Relaxed surfaces of PbIF (P4/nmm)

Miller indices refer to the conventional cell with roughly a = 4.2 Å, c = 8.8 Å. A slab's termination, or an adsorbate's site, needn't be the most stable one. Unless it was free, the lattice is the bulk crystal's, which may come from another functional.

A (001) slab (4 F, 4 I and 4 Pb atoms), relaxed in r2SCAN+rVV10:
12
Lattice="4.1925 0 0 0 4.1925 0 0 0 28.9637" pbc="T T F"
I 3.144 3.144 6.979
Pb 1.048 1.048 8.564
F 3.144 1.048 10.004
F 1.048 3.144 10.004
Pb 3.144 3.144 11.446
I 1.048 1.048 13.004
I 3.144 3.144 15.959
Pb 1.048 1.048 17.518
F 3.144 1.048 18.96
F 1.048 3.144 18.96
Pb 3.144 3.144 20.4
I 1.048 1.048 21.985

A (001) slab (6 F, 6 I and 6 Pb atoms), relaxed in r2SCAN+rVV10 with the first 6 atoms held:
18
Lattice="4.1925 0 0 0 4.1925 0 0 0 37.593" pbc="T T F"
I 3.144 3.144 15.839
Pb 1.048 1.048 17.352
F 3.144 1.048 18.797
F 1.048 3.144 18.797
Pb 3.144 3.144 20.241
I 1.048 1.048 21.754
I 3.144 3.144 6.861
Pb 1.048 1.048 8.448
F 3.144 1.048 9.886
F 1.048 3.144 9.886
Pb 3.144 3.144 11.327
I 1.048 1.048 12.885
I 3.144 3.144 24.708
Pb 1.048 1.048 26.266
F 3.144 1.048 27.707
F 1.048 3.144 27.707
Pb 3.144 3.144 29.145
I 1.048 1.048 30.732
